Relaxed point defects in BPS4 (P21)

Each is one defect in a periodic cell, named by the atoms that it adds and removes. Nearby atoms may have rearranged, and its site needn't be the most stable one. Unless it was free, the lattice is the bulk crystal's, which may come from another functional.

One S vacancy (B8P8S31, charge +2), loosely relaxed in r2SCAN+rVV10:
47
Lattice="-5.4097 -7.595 4.8137 5.4097 -7.595 -4.8137 0.9472 0 10.929" pbc="T T T"
S 4.416 -7.698 -3.731
S 1.354 -11.462 -1.018
S 1.348 -3.93 -1.004
S 4.199 -9.39 -0.945
S 4.245 -6.07 -0.884
B 4.985 -7.801 -0.212
B 0.741 -11.374 0.794
B 0.788 -3.954 0.825
S -1.135 -11.225 1.157
S -1.132 -3.675 1.165
S 1.447 -9.686 1.422
S 1.528 -2.295 1.53
S 1.507 -5.535 1.608
S 4.657 -7.683 1.655
S 1.666 -12.768 1.812
P -0.537 -9.381 1.873
P -0.427 -1.981 1.989
P 0.41 -13.992 2.729
P 0.965 -5.627 3.591
S -1.061 -9.309 3.855
S -1.017 -5.963 4.003
S 1.572 -7.478 4.222
S 4.937 -9.202 4.548
S 1.748 -3.953 4.472
B -0.315 -7.688 4.56
B 5.814 -7.659 5.254
B 1.235 -3.88 6.335
S -0.908 -7.682 6.415
S -0.642 -3.603 6.777
S -0.655 -11.25 6.906
B 1.154 -11.345 6.902
S 1.888 -9.681 6.887
S 1.989 -2.145 6.858
S 2.056 -12.942 7.063
S 1.996 -5.458 7.087
P -0.119 -9.268 7.363
P 0.044 -1.769 7.363
S -3.992 -7.655 8.727
P 1.583 -13.177 9.083
P 1.453 -5.583 9.059
S -0.651 -9.161 9.323
S -0.526 -5.884 9.525
S -0.368 -13.547 9.569
S 2.041 -7.44 9.694
B 0.165 -7.606 10.099
S -0.378 -7.7 11.955
S -3.145 -7.421 14.485

One S vacancy (B8P8S31, charge -2), loosely relaxed in r2SCAN+rVV10:
47
Lattice="-5.4097 -7.595 4.8137 5.4097 -7.595 -4.8137 0.9472 0 10.929" pbc="T T T"
S 4.181 -9.276 -1.007
S 1.339 -11.608 -0.883
S 1.419 -3.964 -0.938
S 4.383 -5.986 -0.812
B 5.014 -7.725 -0.221
B 0.752 -3.904 0.825
B 0.861 -11.523 1.022
S -1.16 -3.728 1.193
S -0.962 -11.17 1.425
S 1.406 -2.17 1.47
S 1.746 -9.949 1.595
S 4.472 -7.76 1.627
S 1.498 -5.502 1.619
S 1.554 -13.205 1.697
P -0.579 -1.876 1.864
P -0.252 -9.225 1.95
P 0.976 -13.315 3.646
P 1.017 -5.612 3.606
S -0.791 -9.339 3.999
S -0.936 -6.057 4.068
S 1.729 -7.394 4.314
S 1.735 -3.853 4.365
S 4.795 -9.3 4.46
S 1.816 -11.689 4.556
B -0.158 -7.735 4.719
S 4.856 -5.982 4.768
B 5.55 -7.734 5.267
B 1.311 -3.803 6.244
B 1.213 -11.585 6.387
S -0.662 -7.744 6.591
S -0.6 -3.657 6.638
S -0.67 -11.302 6.751
S 1.915 -2.012 6.825
S 1.978 -9.891 6.956
S 4.983 -7.802 7.1
S 2.211 -5.206 7.059
S 1.919 -13.152 7.197
P -0.06 -1.801 7.292
P 0.019 -9.489 7.427
P 1.17 -5.351 8.904
S -3.901 -7.577 9.114
P 1.429 -13.236 9.172
S 1.834 -7.347 9.293
S -0.558 -9.394 9.388
B 0.156 -7.741 9.936
S -0.792 -6.678 10.893
S -3.376 -7.513 14.565

One S vacancy (B8P8S31, charge +1, atomic moments summing to 0.6 μB), loosely relaxed in r2SCAN+rVV10:
47
Lattice="-5.4097 -7.595 4.8137 5.4097 -7.595 -4.8137 0.9472 0 10.929" pbc="T T T"
S 4.214 -9.371 -0.994
S 1.304 -3.928 -1.019
S 1.386 -11.591 -0.897
S 4.311 -6.06 -0.877
B 5.044 -7.771 -0.285
B 0.743 -3.943 0.817
B 0.855 -11.318 0.939
S -1.058 -11.2 1.221
S -1.16 -3.776 1.181
S 1.454 -9.5 1.288
S 1.407 -2.228 1.441
S 4.678 -7.724 1.59
S 1.557 -5.494 1.602
P -0.51 -9.318 1.836
P -0.579 -1.953 1.875
S 1.818 -12.341 2.264
P 0.572 -13.853 2.745
P 1.035 -5.602 3.584
S -0.989 -9.275 3.835
S -0.947 -5.95 4.011
S 1.645 -7.453 4.222
S 4.826 -9.286 4.43
S 1.839 -3.924 4.434
B -0.242 -7.671 4.555
S 4.933 -5.996 4.744
B 5.602 -7.759 5.263
B 1.313 -3.875 6.29
S -0.849 -7.704 6.408
S -0.576 -3.639 6.642
S -0.672 -11.291 6.907
S 1.9 -9.777 6.937
S 2.022 -2.153 6.873
B 1.136 -11.43 6.973
S 4.957 -7.887 7.074
S 2.05 -5.46 7.061
S 2.024 -13.023 7.188
P 0.045 -1.807 7.289
P -0.105 -9.316 7.356
S -3.918 -7.617 8.764
P 1.449 -5.579 9.017
P 1.506 -13.264 9.215
S -0.647 -9.182 9.312
S -0.541 -5.893 9.434
S 2.025 -7.427 9.681
B 0.143 -7.595 10.055
S -0.423 -7.674 11.911
S -3.301 -7.507 14.667

One S vacancy (B8P8S31, charge -1, atomic moments summing to 0.6 μB), loosely relaxed in r2SCAN+rVV10:
47
Lattice="-5.4097 -7.595 4.8137 5.4097 -7.595 -4.8137 0.9472 0 10.929" pbc="T T T"
S 1.325 -11.592 -0.888
S 4.235 -9.276 -0.936
S 1.376 -3.939 -0.903
S 4.412 -5.982 -0.741
B 5.068 -7.718 -0.172
B 0.744 -3.912 0.9
B 0.783 -11.489 1.002
S -1.153 -3.692 1.281
S -1.065 -11.227 1.368
S 1.562 -9.838 1.534
S 1.441 -2.195 1.521
S 1.455 -5.532 1.645
S 1.552 -13.124 1.712
S 4.542 -7.775 1.684
P -0.471 -9.242 1.856
P -0.538 -1.851 1.933
P 0.975 -5.657 3.641
P 0.991 -13.274 3.663
S -0.928 -9.345 3.93
S -0.986 -6.067 4.079
S 1.665 -7.463 4.293
S 1.725 -3.915 4.415
S 4.834 -9.31 4.518
S 1.806 -11.629 4.566
B -0.23 -7.778 4.676
S 4.901 -6.006 4.758
B 5.6 -7.737 5.3
B 1.292 -3.858 6.294
B 1.258 -11.593 6.41
S -0.715 -7.802 6.56
S -0.599 -3.697 6.741
S -0.638 -11.349 6.781
S 1.948 -2.097 6.868
S 1.98 -9.875 6.983
S 5.047 -7.784 7.146
S 2.163 -5.325 7.075
S 2.012 -13.156 7.2
P 0.01 -9.514 7.407
P -0.025 -1.83 7.355
P 1.313 -5.431 8.999
S -3.86 -7.545 9.108
P 1.474 -13.252 9.176
S -0.562 -9.351 9.394
S 1.956 -7.409 9.412
B 0.18 -7.684 9.72
S -0.748 -6.222 10.074
S -3.326 -7.523 14.59

One S vacancy (B8P8S31, charge -3, atomic moments summing to 0.6 μB), loosely relaxed in r2SCAN+rVV10:
47
Lattice="-5.4097 -7.595 4.8137 5.4097 -7.595 -4.8137 0.9472 0 10.929" pbc="T T T"
S 4.224 -9.29 -1.015
S 1.235 -11.57 -0.919
S 1.412 -4.035 -0.942
S 4.378 -6.015 -0.818
B 5.043 -7.735 -0.231
B 0.78 -3.937 0.833
B 0.802 -11.514 0.999
S -1.118 -3.74 1.194
S -1.009 -11.236 1.484
S 1.442 -2.192 1.459
S 1.551 -13.186 1.643
S 1.644 -9.904 1.553
S 4.512 -7.771 1.623
S 1.551 -5.523 1.63
P -0.541 -1.884 1.852
P -0.379 -9.255 1.963
P 0.965 -13.315 3.597
P 1.02 -5.655 3.607
S -0.813 -9.366 4.039
S -0.938 -6.077 4.048
S 1.723 -7.43 4.323
S 4.81 -9.317 4.448
S 1.764 -3.908 4.385
S 1.799 -11.698 4.503
S 4.822 -6.008 4.739
B -0.18 -7.756 4.763
B 5.555 -7.736 5.248
B 1.335 -3.851 6.26
B 1.287 -11.52 6.364
S -0.677 -7.717 6.602
S -0.584 -3.664 6.632
S 2.203 -9.903 6.717
S 1.954 -2.043 6.812
S -0.527 -11.195 6.895
S 5.035 -7.798 7.093
S 2.205 -5.269 7.08
S 1.934 -13.154 7.159
P -0.021 -1.819 7.289
P 0.216 -9.368 7.598
P 1.093 -5.382 8.91
P 1.385 -13.214 9.101
S -3.886 -7.574 9.06
S 1.708 -7.402 9.296
S -0.822 -9.256 9.524
B 0.02 -7.709 10.035
S -0.749 -6.489 10.983
S -3.382 -7.481 14.513

One B vacancy (B7P8S32, charge -3), loosely relaxed in r2SCAN+rVV10:
47
Lattice="-5.4097 -7.595 4.8137 5.4097 -7.595 -4.8137 0.9472 0 10.929" pbc="T T T"
S 1.471 -11.48 -0.957
S 1.27 -3.939 -0.955
S 4.396 -6.006 -0.723
B 5.118 -7.746 -0.146
B 0.826 -11.436 0.806
B 0.742 -3.878 0.937
S -1.108 -11.214 1.079
S -1.112 -3.662 1.324
S 1.481 -9.734 1.502
S 1.473 -2.203 1.5
S 1.485 -13.05 1.641
S 1.567 -5.472 1.637
S 4.6 -7.789 1.683
P -0.513 -9.416 1.837
P -0.54 -1.723 1.908
S -3.892 -7.284 3.504
P 0.943 -13.216 3.609
P 0.999 -5.636 3.599
S -1.132 -9.261 3.786
S -1.011 -5.979 3.906
S -0.967 -1.75 3.942
S 1.569 -7.501 4.225
S 4.645 -9.346 4.445
S 1.723 -11.536 4.466
B -0.333 -7.683 4.531
S 1.831 -3.996 4.492
B 1.2 -11.487 6.333
B 1.214 -3.916 6.32
S -0.869 -7.708 6.392
S -0.71 -11.201 6.616
S -0.668 -3.79 6.603
S 1.901 -9.718 6.867
S 1.85 -2.221 6.948
S 1.991 -12.992 7.11
S 2.044 -5.477 7.117
S 5.096 -7.764 7.179
P -0.071 -9.382 7.262
P -0.177 -1.934 7.449
S -3.806 -7.448 9.057
P 1.472 -5.61 9.073
P 1.492 -13.23 9.165
S -0.621 -9.251 9.24
S -0.423 -13.149 9.542
S -0.512 -5.969 9.465
S 2.076 -7.483 9.67
B 0.184 -7.699 10.018
S -0.351 -7.749 11.866

One B vacancy (B7P8S32, charge -2, atomic moments summing to 0.7 μB), loosely relaxed in r2SCAN+rVV10:
47
Lattice="-5.4097 -7.595 4.8137 5.4097 -7.595 -4.8137 0.9472 0 10.929" pbc="T T T"
S 1.404 -11.481 -0.963
S 1.276 -3.955 -0.971
S 4.404 -6.006 -0.709
B 5.135 -7.742 -0.15
B 0.802 -11.451 0.841
B 0.726 -3.862 0.905
S -1.114 -11.229 1.169
S -1.135 -3.659 1.296
S 1.424 -2.154 1.445
S 1.477 -9.738 1.488
S 1.498 -13.06 1.641
S 1.561 -5.454 1.611
S 4.631 -7.797 1.69
P -0.511 -9.401 1.841
P -0.581 -1.727 1.892
P 0.943 -13.214 3.612
P 1.02 -5.633 3.576
S -1.118 -9.229 3.795
S -0.969 -1.748 3.934
S -0.97 -5.952 3.961
S 1.598 -7.496 4.209
S 1.719 -11.525 4.464
S 4.751 -9.35 4.461
S 1.851 -4 4.473
B -0.301 -7.667 4.557
B 1.19 -11.467 6.326
B 1.244 -3.928 6.309
S -0.851 -7.7 6.412
S -0.635 -3.771 6.601
S -0.715 -11.215 6.655
S 1.891 -9.719 6.876
S 1.904 -2.233 6.919
S 1.984 -12.989 7.081
S 2.049 -5.501 7.096
S 4.956 -7.749 7.245
P -0.078 -9.382 7.289
P -0.109 -1.933 7.444
S -3.795 -7.447 9.046
P 1.505 -13.204 9.108
P 1.469 -5.619 9.054
S -0.639 -9.237 9.26
S -0.514 -5.957 9.472
S -0.423 -13.311 9.558
S 2.066 -7.487 9.669
B 0.177 -7.685 10.032
S -0.351 -7.73 11.883
S -3.057 -7.318 14.393

One P vacancy (B8P7S32, charge -5), loosely relaxed in r2SCAN+rVV10:
47
Lattice="-5.4097 -7.595 4.8137 5.4097 -7.595 -4.8137 0.9472 0 10.929" pbc="T T T"
S 4.32 -7.728 -3.752
S 3.732 -9.243 -1.017
S 1.278 -3.954 -0.99
S 3.983 -6.029 -0.495
B 4.664 -7.706 -0.279
B 0.871 -11.682 0.766
B 0.944 -3.855 0.914
S -1.078 -11.281 1.243
S 1.504 -9.634 1.342
S 1.733 -2.173 1.28
S 1.668 -13.029 1.49
S -0.805 -3.568 1.566
S 4.636 -7.755 1.713
S 1.762 -5.481 1.658
P -0.427 -9.449 1.8
P -0.146 -1.602 2.301
P 0.983 -5.597 3.548
S -1.034 -9.243 3.776
S -1.001 -5.94 4.003
S 1.592 -7.436 4.232
S 1.96 -11.531 4.487
S 1.731 -3.946 4.523
B -0.302 -7.661 4.578
S 4.934 -6.041 4.736
B 5.741 -7.715 5.337
B 1.398 -11.335 6.137
S -0.847 -7.694 6.417
B 1.213 -3.908 6.383
S -0.633 -11.178 6.604
S -0.656 -3.67 6.777
S 1.977 -12.987 6.983
S 1.933 -9.595 6.956
S 1.966 -2.235 6.985
S 1.976 -5.504 7.125
P -0.047 -9.383 7.303
P -0.023 -1.81 7.425
S -4.444 -8.086 8.526
P 1.462 -13.179 8.964
P 1.413 -5.616 9.107
S -0.732 -9.178 9.251
S -0.48 -1.703 9.444
S -0.578 -5.904 9.513
S 1.992 -7.457 9.741
S 2.101 -11.45 9.784
B 0.101 -7.652 10.056
S -0.394 -7.764 11.906
S -3.247 -7.431 14.403

One P vacancy (B8P7S32, charge -4, atomic moments summing to 0.7 μB), loosely relaxed in r2SCAN+rVV10:
47
Lattice="-5.4097 -7.595 4.8137 5.4097 -7.595 -4.8137 0.9472 0 10.929" pbc="T T T"
S 4.32 -7.719 -3.728
S 1.258 -11.511 -1.05
S 3.738 -9.209 -0.993
S 1.247 -3.955 -0.998
S 4.058 -5.997 -0.476
B 4.702 -7.695 -0.254
B 0.84 -11.529 0.878
B 0.92 -3.85 0.91
S -1.14 -11.227 1.19
S 1.442 -9.651 1.341
S 1.725 -2.173 1.261
S 1.736 -5.481 1.647
S -0.816 -3.554 1.593
S 4.641 -7.741 1.729
S 1.586 -12.872 1.783
P -0.517 -9.401 1.78
P -0.145 -1.601 2.319
P 1.002 -5.597 3.547
S -1.073 -9.238 3.758
S -0.984 -5.961 3.986
S 1.604 -7.457 4.193
S 1.921 -11.504 4.403
B -0.286 -7.678 4.549
S 1.744 -3.941 4.51
S 4.952 -6.026 4.746
B 5.743 -7.711 5.37
B 1.293 -11.438 6.113
S -0.806 -7.729 6.394
B 1.234 -3.891 6.376
S -0.642 -11.241 6.521
S -0.634 -3.655 6.778
S 1.944 -9.714 6.893
S 1.995 -13.03 7.017
S 1.982 -2.213 6.977
S 1.995 -5.488 7.109
P -0.033 -9.434 7.254
P -0.003 -1.796 7.428
S -4.414 -8.119 8.547
P 1.484 -13.194 9.013
P 1.407 -5.619 9.078
S -0.681 -9.24 9.208
S -0.591 -5.943 9.435
S -0.463 -1.694 9.453
S 1.995 -7.467 9.698
B 0.105 -7.671 9.997
S -0.418 -7.726 11.852
S -3.218 -7.417 14.488

One P vacancy (B8P7S32, charge -6, atomic moments summing to 0.6 μB), loosely relaxed in r2SCAN+rVV10:
47
Lattice="-5.4097 -7.595 4.8137 5.4097 -7.595 -4.8137 0.9472 0 10.929" pbc="T T T"
S 4.322 -7.744 -3.718
S 1.28 -3.972 -1.039
S 3.751 -9.25 -0.914
S 3.939 -6.021 -0.42
B 4.686 -7.706 -0.234
B 0.884 -11.652 0.749
B 0.948 -3.879 0.886
S -1.06 -11.268 1.24
S 1.501 -9.58 1.305
S 1.683 -12.986 1.49
S -0.818 -3.735 1.479
S 1.817 -5.522 1.625
P -0.428 -9.428 1.802
S 4.667 -7.742 1.777
P -0.078 -1.63 2.377
P 0.923 -5.582 3.479
S -1.069 -9.252 3.768
S -1.057 -5.961 4.001
S 1.546 -7.418 4.208
S 1.947 -11.512 4.49
S 1.664 -3.923 4.487
B -0.334 -7.662 4.574
S 4.947 -6.025 4.759
B 5.743 -7.703 5.389
S -3.592 -9.821 6.03
B 1.402 -11.336 6.148
S -0.863 -7.711 6.417
B 1.189 -3.91 6.352
S -0.606 -11.195 6.612
S -0.665 -3.661 6.815
S 2.001 -12.989 6.993
S 1.935 -9.583 6.965
S 1.965 -2.246 6.963
S 1.948 -5.517 7.076
P -0.046 -9.389 7.303
P -0.009 -1.806 7.458
S -4.413 -7.938 8.586
P 1.47 -13.179 8.97
P 1.396 -5.615 9.066
S -0.73 -9.193 9.251
S -0.597 -5.93 9.466
S -0.448 -1.704 9.48
S 1.979 -7.456 9.713
S 2.114 -11.44 9.772
B 0.095 -7.652 10.042
S -0.405 -7.751 11.895
S -3.24 -7.421 14.433

One interstitial S atom (B8P8S33, charge -2), relaxed in r2SCAN+rVV10:
49
Lattice="-5.4097 -7.595 4.8137 5.4097 -7.595 -4.8137 0.9472 0 10.929" pbc="T T T"
S 4.324 -9.051 -1.137
S 1.388 -11.413 -0.985
S 1.204 -4.034 -0.988
B 5.156 -7.502 -0.362
B 0.619 -3.912 0.807
B 0.883 -11.335 0.893
S -0.999 -11.291 1.23
S -1.25 -3.53 1.169
S 1.443 -2.216 1.37
S 1.431 -9.58 1.532
S 4.726 -7.382 1.492
S 1.732 -12.897 1.605
S 1.319 -5.505 1.63
P -0.507 -1.706 1.737
P -0.573 -9.426 1.923
P 1.096 -13.088 3.536
P 0.824 -5.638 3.627
S -0.908 -13.381 3.827
S -1.147 -9.338 3.901
S -1.15 -6.048 4.048
S 4.726 -9.072 4.286
S 1.478 -7.455 4.309
S 1.844 -11.435 4.489
S 1.574 -3.989 4.523
B -0.409 -7.739 4.647
B 5.597 -7.583 5.093
S -1.362 -2.958 6.191
B 1.261 -11.429 6.33
S -0.945 -7.805 6.504
B 1.483 -4.148 6.472
S -0.639 -11.312 6.696
S 1.784 -2.192 6.842
S 1.867 -9.694 6.944
S 5.105 -7.639 6.948
S 2.129 -12.949 7.102
P -0.203 -1.641 7.069
S 2.75 -5.332 7.175
P -0.13 -9.445 7.389
S -0.06 -4.756 7.409
P 1.237 -5.582 8.817
S -3.756 -7.367 8.93
P 1.521 -13.082 9.05
S -0.757 -9.315 9.325
S -0.465 -13.395 9.423
S 1.824 -7.483 9.514
S -0.721 -5.995 9.893
B 0.033 -7.689 10.146
S -0.493 -7.826 11.992
S -3.318 -7.377 14.425

One interstitial S atom (B8P8S33, charge -1, atomic moments summing to 0.6 μB), loosely relaxed in r2SCAN+rVV10:
49
Lattice="-5.4097 -7.595 4.8137 5.4097 -7.595 -4.8137 0.9472 0 10.929" pbc="T T T"
S 1.33 -11.405 -0.997
S 4.342 -9.116 -1.045
B 5.145 -7.539 -0.318
B 0.633 -3.901 0.783
B 0.783 -11.351 0.861
S -1.239 -3.565 1.212
S -1.1 -11.262 1.25
S 1.361 -9.586 1.437
S 1.443 -2.209 1.359
S 4.667 -7.458 1.549
S 1.635 -12.9 1.604
S 1.364 -5.497 1.565
P -0.499 -1.753 1.81
P -0.612 -9.391 1.91
P 1.041 -13.09 3.559
P 0.883 -5.631 3.558
S -0.953 -13.419 3.896
S -1.139 -9.302 3.892
S -1.093 -6.008 3.995
S 1.518 -7.454 4.236
S 4.806 -9.103 4.405
S 1.672 -3.957 4.404
S 1.805 -11.428 4.477
B -0.368 -7.703 4.612
B 5.648 -7.585 5.202
B 1.255 -11.424 6.329
B 1.503 -4.091 6.327
S -0.877 -7.77 6.481
S -1.351 -3.068 6.5
S -0.638 -11.284 6.707
S 1.824 -2.163 6.798
S 1.899 -9.694 6.932
S 2.093 -12.968 7.095
S 5.126 -7.657 7.051
S 2.612 -5.398 7.088
S -0.123 -4.64 7.096
P -0.107 -1.606 7.218
P -0.092 -9.423 7.379
P 1.242 -5.617 8.878
S -3.783 -7.365 8.958
P 1.523 -13.101 9.057
S -0.72 -9.31 9.32
S -0.453 -13.437 9.481
S 1.879 -7.472 9.62
S -0.733 -6.021 9.733
S 2.106 -3.984 9.888
B 0.045 -7.699 10.121
S -0.507 -7.781 11.966
S -3.283 -7.37 14.476

One interstitial B atom (B9P8S32, charge +3), loosely relaxed in r2SCAN+rVV10:
49
Lattice="-5.4097 -7.595 4.8137 5.4097 -7.595 -4.8137 0.9472 0 10.929" pbc="T T T"
S 1.297 -11.493 -0.973
S 1.267 -3.934 -1.001
S 4.327 -9.308 -0.945
S 4.386 -6.042 -0.827
B 5.066 -7.727 -0.13
B 0.576 -4.273 0.686
B 0.699 -11.533 0.84
S -1.152 -11.321 1.241
S -1.06 -3.594 1.305
S 1.501 -9.922 1.504
S 1.544 -13.2 1.615
S 1.607 -5.384 1.603
S 4.444 -7.782 1.674
P -0.481 -9.481 1.897
P -0.436 -1.758 1.965
P 0.94 -5.622 3.624
P 0.964 -13.329 3.747
S -1.073 -9.318 3.854
S -1.016 -6.008 3.995
S 1.608 -7.476 4.153
S 1.787 -11.613 4.431
S 1.732 -3.923 4.431
S 4.773 -9.296 4.497
B -0.273 -7.738 4.564
S 4.873 -5.951 4.563
B 5.486 -7.687 5.095
B -4.599 -7.227 5.653
B 1.28 -11.524 6.322
S -3.895 -8.878 6.332
B 1.206 -3.88 6.308
S -0.742 -7.762 6.438
S -0.588 -11.31 6.731
S -0.688 -3.707 6.703
S 2.007 -9.801 6.837
S 1.879 -2.132 6.883
S 5.209 -7.552 7.045
S 2.023 -5.44 7.044
S 2.117 -13.088 7.124
P 0.035 -9.44 7.33
P -0.103 -1.846 7.31
P 1.443 -13.086 9.028
P 1.469 -5.641 9.001
S -0.526 -9.293 9.297
S -3.828 -7.495 9.324
S -0.479 -6.002 9.521
S 2.153 -7.457 9.635
B 0.269 -7.727 10.051
S -0.225 -7.786 11.922
S -3.325 -7.384 14.645

One interstitial B atom (B9P8S32, charge +2, atomic moments summing to 0.6 μB), loosely relaxed in r2SCAN+rVV10:
49
Lattice="-5.4097 -7.595 4.8137 5.4097 -7.595 -4.8137 0.9472 0 10.929" pbc="T T T"
S 1.342 -11.474 -0.987
S 4.318 -9.343 -0.935
S 1.231 -3.986 -0.915
S 4.426 -6.065 -0.832
B 5.082 -7.785 -0.165
B 0.75 -11.537 0.831
B 0.599 -4.366 0.803
S -1.105 -11.346 1.243
S -1.025 -3.861 1.431
S 1.527 -9.909 1.492
S 1.587 -13.208 1.604
S 4.48 -7.784 1.655
S 1.733 -5.416 1.706
P -0.457 -9.496 1.889
P -0.683 -1.793 1.861
P 1.002 -13.36 3.718
P 0.988 -5.634 3.673
S -1.052 -9.333 3.844
S -0.981 -6.047 3.975
S 1.639 -7.483 4.248
S 1.833 -11.634 4.387
S 1.701 -3.909 4.512
S 4.748 -9.171 4.561
B -0.255 -7.754 4.577
B 5.397 -7.493 5.102
B -4.714 -7.17 5.63
S -4.118 -8.89 6.219
B 1.336 -11.515 6.269
S -0.772 -7.8 6.435
B 1.191 -3.872 6.39
S -0.542 -11.307 6.643
S 2.034 -9.783 6.802
S -0.692 -3.69 6.824
S 5.143 -7.165 6.984
S 1.878 -2.133 6.968
S 2.199 -13.043 7.084
S 2.019 -5.427 7.105
P 0.056 -9.456 7.3
P -0.104 -1.812 7.387
P 1.455 -13.035 8.963
S -0.547 -13.412 9.146
P 1.448 -5.668 9.053
S -0.506 -9.362 9.271
S -3.804 -7.541 9.27
S -0.509 -6.085 9.482
S 2.149 -7.49 9.657
B 0.263 -7.785 10.031
S -0.236 -7.825 11.9
S -3.384 -7.311 14.619

One interstitial P atom (B8P9S32, charge +3), loosely relaxed in r2SCAN+rVV10:
49
Lattice="-5.4097 -7.595 4.8137 5.4097 -7.595 -4.8137 0.9472 0 10.929" pbc="T T T"
S 1.27 -3.784 -1.051
S 1.295 -11.618 -0.992
S 4.208 -9.294 -0.967
S 4.36 -5.986 -0.78
B 5.039 -7.726 -0.229
B 0.61 -3.702 0.737
B 0.75 -11.678 0.829
S -0.801 -7.672 1.002
P 1.424 -7.353 1.046
S -1.174 -11.321 1.187
S -1.225 -3.654 1.17
S 1.345 -2.096 1.438
S 1.456 -13.241 1.611
S 1.554 -10.045 1.609
S 4.519 -7.74 1.633
S 1.607 -5.206 1.638
P -0.658 -1.787 1.875
P -0.412 -9.66 1.999
P 0.94 -13.291 3.605
P 0.9 -5.559 3.658
S -1.149 -9.302 3.851
S 1.568 -7.488 4.013
S -1.049 -5.975 4.008
S 1.777 -11.635 4.466
S 4.688 -9.261 4.493
B -0.314 -7.723 4.549
S 1.72 -3.908 4.464
S 4.834 -5.958 4.669
B 5.505 -7.69 5.246
B 1.246 -11.56 6.326
B 1.178 -3.843 6.338
S -0.729 -7.723 6.421
S -0.641 -11.269 6.713
S -0.691 -3.707 6.743
S 1.997 -9.815 6.848
S 1.862 -2.128 6.889
S 1.987 -13.142 7.079
S 4.945 -7.717 7.103
S 2.063 -5.413 7.066
P 0.041 -9.435 7.273
P -0.126 -1.825 7.361
P 1.408 -13.267 9.039
S -3.891 -7.557 9.04
P 1.456 -5.427 8.997
S -0.475 -9.242 9.291
S -0.465 -5.972 9.472
S 2.251 -7.331 9.66
B 0.287 -7.672 9.934
S -3.421 -7.522 14.499

One interstitial P atom (B8P9S32, charge +2, atomic moments summing to 0.5 μB), loosely relaxed in r2SCAN+rVV10:
49
Lattice="-5.4097 -7.595 4.8137 5.4097 -7.595 -4.8137 0.9472 0 10.929" pbc="T T T"
S 1.326 -11.592 -0.987
S 4.218 -9.313 -0.98
S 1.296 -3.939 -1.031
S 4.341 -6.009 -0.82
B 5.028 -7.733 -0.241
B 0.636 -3.798 0.749
B 0.786 -11.635 0.849
S -0.677 -7.651 0.929
P 1.523 -7.275 1.042
S -1.113 -11.254 1.21
S -1.211 -3.698 1.179
S 1.362 -2.148 1.39
S 1.464 -13.229 1.609
S 1.624 -10.019 1.599
S 4.524 -7.713 1.626
S 1.611 -5.259 1.74
P -0.627 -1.831 1.866
P -0.33 -9.569 1.977
P 0.921 -13.298 3.589
S -1.079 -9.259 3.836
P 0.931 -5.552 3.775
S -1.03 -5.971 4.043
S 1.606 -7.413 4.294
S 1.736 -11.644 4.47
S 4.696 -9.238 4.513
S 1.697 -3.82 4.468
B -0.294 -7.693 4.62
S 4.852 -5.939 4.717
B 5.524 -7.682 5.265
B 1.189 -11.569 6.321
B 1.181 -3.756 6.338
S -0.837 -7.769 6.457
S -0.7 -11.303 6.688
S -0.698 -3.635 6.737
S 1.913 -9.832 6.856
S 1.869 -2.056 6.931
S 2.013 -5.329 7.007
S 1.964 -13.13 7.095
S 4.974 -7.748 7.117
P -0.049 -9.468 7.297
P -0.118 -1.775 7.38
P 1.441 -5.554 8.936
S -3.901 -7.557 9.032
P 1.42 -13.241 9.066
S 2.092 -7.506 9.228
S -0.604 -9.296 9.289
S -0.493 -5.992 9.46
B 0.275 -7.726 9.825
S -3.405 -7.501 14.512

S in place of one B atom (B7P8S33, charge +3), loosely relaxed in r2SCAN+rVV10:
48
Lattice="-5.4097 -7.595 4.8137 5.4097 -7.595 -4.8137 0.9472 0 10.929" pbc="T T T"
S 4.292 -9.21 -0.952
S 1.351 -3.958 -0.98
S 1.451 -11.493 -0.944
S 4.441 -5.964 -0.728
B 5.171 -7.658 -0.159
B 0.78 -11.487 0.926
B 0.828 -3.932 0.866
S -1.102 -11.299 1.248
S -1.075 -3.757 1.285
S 1.497 -2.148 1.445
S 1.487 -9.782 1.507
S 1.539 -13.114 1.619
S 4.598 -7.764 1.707
S 1.599 -5.485 1.651
P -0.501 -9.439 1.895
P -0.446 -1.962 1.965
P 0.998 -13.246 3.589
P 0.961 -5.656 3.602
S -1.102 -9.304 3.872
S -1.008 -6.031 4.048
S 1.609 -7.5 4.219
S 1.75 -11.497 4.399
S 1.701 -3.959 4.49
B -0.27 -7.738 4.598
S 5.104 -7.665 5.244
B 1.446 -11.499 6.246
B 1.243 -3.976 6.355
S -0.822 -7.798 6.475
S -0.673 -3.752 6.731
S -0.583 -11.424 6.817
S 1.984 -9.758 6.869
S 1.947 -2.213 6.893
S 2.231 -13.028 7.008
S 2.033 -5.533 7.1
P -0.018 -1.896 7.225
S 4.857 -7.88 7.347
P 0.045 -9.344 7.423
S -0.662 -12.466 8.574
P 1.445 -12.86 8.862
S -3.774 -7.478 9.081
P 1.502 -5.642 9.088
S -0.631 -1.987 9.273
S -0.537 -9.285 9.363
S -0.477 -5.989 9.52
S 2.13 -7.478 9.746
B 0.25 -7.68 10.123
S -0.325 -7.751 11.963
S -3.723 -7.238 14.471
